Relaxed surfaces of CaIn2O4 (Pnma)

Miller indices refer to the conventional cell with roughly a = 9.6 Å, b = 3.2 Å, c = 11.3 Å. A slab's termination, or an adsorbate's site, needn't be the most stable one. Unless it was free, the lattice is the bulk crystal's, which may come from another functional.

A (100) slab (4 Ca, 8 In and 16 O atoms), relaxed in r2SCAN:
28
Lattice="3.2195 0 0 0 11.3211 0 0 0 24.5756" pbc="T T F"
Ca 2.415 1.843 7.895
O 0.805 3.435 8.01
O 0.805 0.198 8.376
O 2.415 6.457 9.006
In 2.415 10.178 9.116
In 2.415 4.401 9.187
O 0.805 9.011 9.642
O 2.415 2.377 10.173
In 0.805 6.968 10.263
O 0.805 4.78 10.742
In 0.805 1.235 10.909
O 2.415 11.068 11.072
O 2.415 7.732 11.734
Ca 0.805 9.573 12.25
Ca 2.415 3.913 12.326
O 0.805 2.071 12.841
O 0.805 5.408 13.504
In 2.415 6.896 13.666
O 2.415 10.441 13.834
In 2.415 1.307 14.313
O 0.805 8.038 14.402
O 2.415 3.351 14.933
In 0.805 10.062 15.389
In 0.805 4.518 15.459
O 0.805 0.797 15.57
O 2.415 5.859 16.199
O 2.415 9.095 16.566
Ca 0.805 7.504 16.681

A (100) slab with CO added as an adsorbate (1 C, 8 Ca, 16 In and 33 O atoms), relaxed in r2SCAN with the first 28 atoms held:
58
Lattice="6.4391 0 0 0 11.3211 0 0 0 24.5756" pbc="T T F"
Ca 2.415 1.843 6.645
Ca 5.634 1.843 6.645
O 0.805 3.435 6.76
O 4.024 3.435 6.76
O 0.805 0.198 7.126
O 4.024 0.198 7.126
O 2.415 6.457 7.756
O 5.634 6.457 7.756
In 2.415 4.401 7.937
In 5.634 4.401 7.937
In 2.415 10.178 7.866
In 5.634 10.178 7.866
O 0.805 9.011 8.392
O 4.024 9.011 8.392
O 2.415 2.377 8.923
O 5.634 2.377 8.923
In 0.805 6.968 9.013
In 4.024 6.968 9.013
O 0.805 4.78 9.492
O 4.024 4.78 9.492
In 0.805 1.235 9.659
In 4.024 1.235 9.659
O 2.415 11.068 9.822
O 5.634 11.068 9.822
O 2.415 7.732 10.484
O 5.634 7.732 10.484
Ca 0.805 9.573 11
Ca 4.024 9.573 11
Ca 2.413 3.922 11.083
Ca 5.636 3.922 11.083
O 0.805 2.061 11.591
O 4.025 2.063 11.585
O 4.024 5.431 12.24
O 0.804 5.414 12.279
In 2.41 6.899 12.42
In 5.638 6.899 12.42
O 2.407 10.461 12.595
O 5.641 10.46 12.595
In 2.421 1.317 13.047
In 5.628 1.317 13.046
O 0.805 8.059 13.147
O 4.024 8.052 13.151
O 2.427 3.369 13.619
O 5.62 3.367 13.622
In 0.805 10.081 14.148
In 4.024 10.073 14.144
In 4.024 4.534 14.187
O 0.805 0.837 14.341
O 4.025 0.811 14.327
In 0.805 4.481 14.25
O 2.418 5.858 14.954
O 5.63 5.858 14.955
O 2.412 9.109 15.318
O 5.636 9.11 15.319
Ca 0.805 7.503 15.413
Ca 4.024 7.509 15.429
C 0.77 2.707 16.25
O 0.717 2.033 17.15

A (100) slab with CO added as an adsorbate (1 C, 8 Ca, 16 In and 33 O atoms), relaxed in r2SCAN with the first 28 atoms held:
58
Lattice="6.4391 0 0 0 11.3211 0 0 0 24.5756" pbc="T T F"
Ca 2.415 1.843 6.645
Ca 5.634 1.843 6.645
O 0.805 3.435 6.76
O 4.024 3.435 6.76
O 0.805 0.198 7.126
O 4.024 0.198 7.126
O 2.415 6.457 7.756
O 5.634 6.457 7.756
In 2.415 4.401 7.937
In 5.634 4.401 7.937
In 2.415 10.178 7.866
In 5.634 10.178 7.866
O 0.805 9.011 8.392
O 4.024 9.011 8.392
O 2.415 2.377 8.923
O 5.634 2.377 8.923
In 0.805 6.968 9.013
In 4.024 6.968 9.013
O 0.805 4.78 9.492
O 4.024 4.78 9.492
In 0.805 1.235 9.659
In 4.024 1.235 9.659
O 2.415 11.068 9.822
O 5.634 11.068 9.822
O 2.415 7.732 10.484
O 5.634 7.732 10.484
Ca 0.805 9.573 11
Ca 4.024 9.573 11
Ca 2.415 3.915 11.076
Ca 5.634 3.915 11.076
O 0.805 2.071 11.592
O 4.024 2.072 11.592
O 0.805 5.411 12.253
O 4.025 5.412 12.253
In 2.414 6.898 12.42
In 5.635 6.899 12.42
O 2.417 10.441 12.583
O 5.632 10.441 12.583
In 2.414 1.31 13.063
In 5.635 1.31 13.062
O 0.805 8.042 13.154
O 4.024 8.041 13.161
O 2.413 3.353 13.681
O 5.635 3.353 13.681
In 0.805 10.055 14.129
In 4.025 10.067 14.137
In 0.805 4.522 14.207
In 4.024 4.519 14.207
O 0.805 0.792 14.319
O 4.025 0.802 14.32
O 2.418 5.862 14.944
O 5.631 5.862 14.944
O 2.416 9.11 15.324
O 5.634 9.109 15.324
Ca 4.025 7.505 15.436
Ca 0.805 7.492 15.463
C 0.873 8.903 17.775
O 0.905 9.83 18.411

A (100) slab (8 Ca, 16 In and 32 O atoms), relaxed in HSE06+D4 with the first 28 atoms held:
56
Lattice="6.4391 0 0 0 11.3211 0 0 0 24.5756" pbc="T T F"
Ca 2.415 1.843 6.645
Ca 5.634 1.843 6.645
O 0.805 3.435 6.76
O 4.024 3.435 6.76
O 0.805 0.198 7.126
O 4.024 0.198 7.126
O 2.415 6.457 7.756
O 5.634 6.457 7.756
In 2.415 4.401 7.937
In 5.634 4.401 7.937
In 2.415 10.178 7.866
In 5.634 10.178 7.866
O 0.805 9.011 8.392
O 4.024 9.011 8.392
O 2.415 2.377 8.923
O 5.634 2.377 8.923
In 0.805 6.968 9.013
In 4.024 6.968 9.013
O 0.805 4.78 9.492
O 4.024 4.78 9.492
In 0.805 1.235 9.659
In 4.024 1.235 9.659
O 2.415 11.068 9.822
O 5.634 11.068 9.822
O 2.415 7.732 10.484
O 5.634 7.732 10.484
Ca 0.805 9.573 11
Ca 4.024 9.573 11
Ca 2.415 3.911 11.057
Ca 5.634 3.911 11.057
O 0.805 2.067 11.576
O 4.024 2.067 11.576
O 0.805 5.419 12.227
O 4.024 5.419 12.227
In 2.415 6.898 12.395
In 5.634 6.898 12.395
O 2.415 10.446 12.566
O 5.634 10.446 12.566
In 2.415 1.309 13.041
In 5.634 1.309 13.041
O 0.805 8.038 13.116
O 4.024 8.038 13.116
O 2.415 3.352 13.656
O 5.634 3.352 13.656
In 0.805 10.063 14.104
In 4.024 10.063 14.104
In 0.805 4.519 14.156
In 4.024 4.519 14.156
O 0.805 0.79 14.277
O 4.024 0.79 14.277
O 2.415 5.859 14.893
O 5.634 5.859 14.893
O 2.415 9.095 15.268
O 5.634 9.095 15.268
Ca 0.805 7.504 15.373
Ca 4.024 7.504 15.373

A (100) slab with CO added as an adsorbate (1 C, 8 Ca, 16 In and 33 O atoms), relaxed in HSE06+D4 with the first 28 atoms held:
58
Lattice="6.4391 0 0 0 11.3211 0 0 0 24.5756" pbc="T T F"
Ca 2.415 1.843 6.645
Ca 5.634 1.843 6.645
O 0.805 3.435 6.76
O 4.024 3.435 6.76
O 0.805 0.198 7.126
O 4.024 0.198 7.126
O 2.415 6.457 7.756
O 5.634 6.457 7.756
In 2.415 4.401 7.937
In 5.634 4.401 7.937
In 2.415 10.178 7.866
In 5.634 10.178 7.866
O 0.805 9.011 8.392
O 4.024 9.011 8.392
O 2.415 2.377 8.923
O 5.634 2.377 8.923
In 0.805 6.968 9.013
In 4.024 6.968 9.013
O 0.805 4.78 9.492
O 4.024 4.78 9.492
In 0.805 1.235 9.659
In 4.024 1.235 9.659
O 2.415 11.068 9.822
O 5.634 11.068 9.822
O 2.415 7.732 10.484
O 5.634 7.732 10.484
Ca 0.805 9.573 11
Ca 4.024 9.573 11
Ca 2.413 3.919 11.063
Ca 5.636 3.919 11.063
O 0.806 2.057 11.576
O 4.025 2.058 11.571
O 4.026 5.438 12.215
O 0.806 5.425 12.25
In 2.412 6.9 12.398
In 5.639 6.9 12.397
O 2.41 10.464 12.575
O 5.64 10.463 12.575
In 2.421 1.318 13.028
In 5.63 1.317 13.026
O 4.026 8.049 13.115
O 0.806 8.056 13.112
O 2.428 3.368 13.598
O 5.623 3.367 13.601
In 4.026 4.533 14.137
In 0.806 10.08 14.111
In 4.026 10.073 14.109
In 0.806 4.489 14.191
O 0.806 0.823 14.293
O 4.026 0.803 14.285
O 2.42 5.859 14.897
O 5.632 5.858 14.898
O 2.414 9.107 15.271
O 5.637 9.109 15.272
Ca 0.806 7.503 15.357
Ca 4.026 7.507 15.371
C 0.819 2.724 16.248
O 0.83 2.036 17.132

A (100) slab with CO added as an adsorbate (1 C, 8 Ca, 16 In and 33 O atoms), relaxed in HSE06+D4 with the first 28 atoms held:
58
Lattice="6.4391 0 0 0 11.3211 0 0 0 24.5756" pbc="T T F"
Ca 2.415 1.843 6.645
Ca 5.634 1.843 6.645
O 0.805 3.435 6.76
O 4.024 3.435 6.76
O 0.805 0.198 7.126
O 4.024 0.198 7.126
O 2.415 6.457 7.756
O 5.634 6.457 7.756
In 2.415 4.401 7.937
In 5.634 4.401 7.937
In 2.415 10.178 7.866
In 5.634 10.178 7.866
O 0.805 9.011 8.392
O 4.024 9.011 8.392
O 2.415 2.377 8.923
O 5.634 2.377 8.923
In 0.805 6.968 9.013
In 4.024 6.968 9.013
O 0.805 4.78 9.492
O 4.024 4.78 9.492
In 0.805 1.235 9.659
In 4.024 1.235 9.659
O 2.415 11.068 9.822
O 5.634 11.068 9.822
O 2.415 7.732 10.484
O 5.634 7.732 10.484
Ca 0.805 9.573 11
Ca 4.024 9.573 11
Ca 2.415 3.912 11.056
Ca 5.634 3.912 11.056
O 0.805 2.067 11.577
O 4.024 2.069 11.576
O 0.806 5.42 12.226
O 4.025 5.42 12.226
In 2.415 6.899 12.397
In 5.636 6.899 12.397
O 2.417 10.447 12.564
O 5.633 10.447 12.563
In 2.415 1.311 13.042
In 5.637 1.311 13.042
O 0.806 8.04 13.116
O 4.025 8.04 13.119
O 2.414 3.353 13.657
O 5.636 3.354 13.656
In 0.806 10.056 14.092
In 4.026 10.069 14.102
In 0.805 4.523 14.154
In 4.025 4.519 14.154
O 0.806 0.784 14.277
O 4.026 0.794 14.277
O 2.418 5.862 14.887
O 5.633 5.862 14.887
O 2.418 9.109 15.268
O 5.634 9.108 15.271
Ca 0.806 7.492 15.399
Ca 4.025 7.504 15.372
C 0.907 8.934 17.734
O 0.956 9.872 18.344
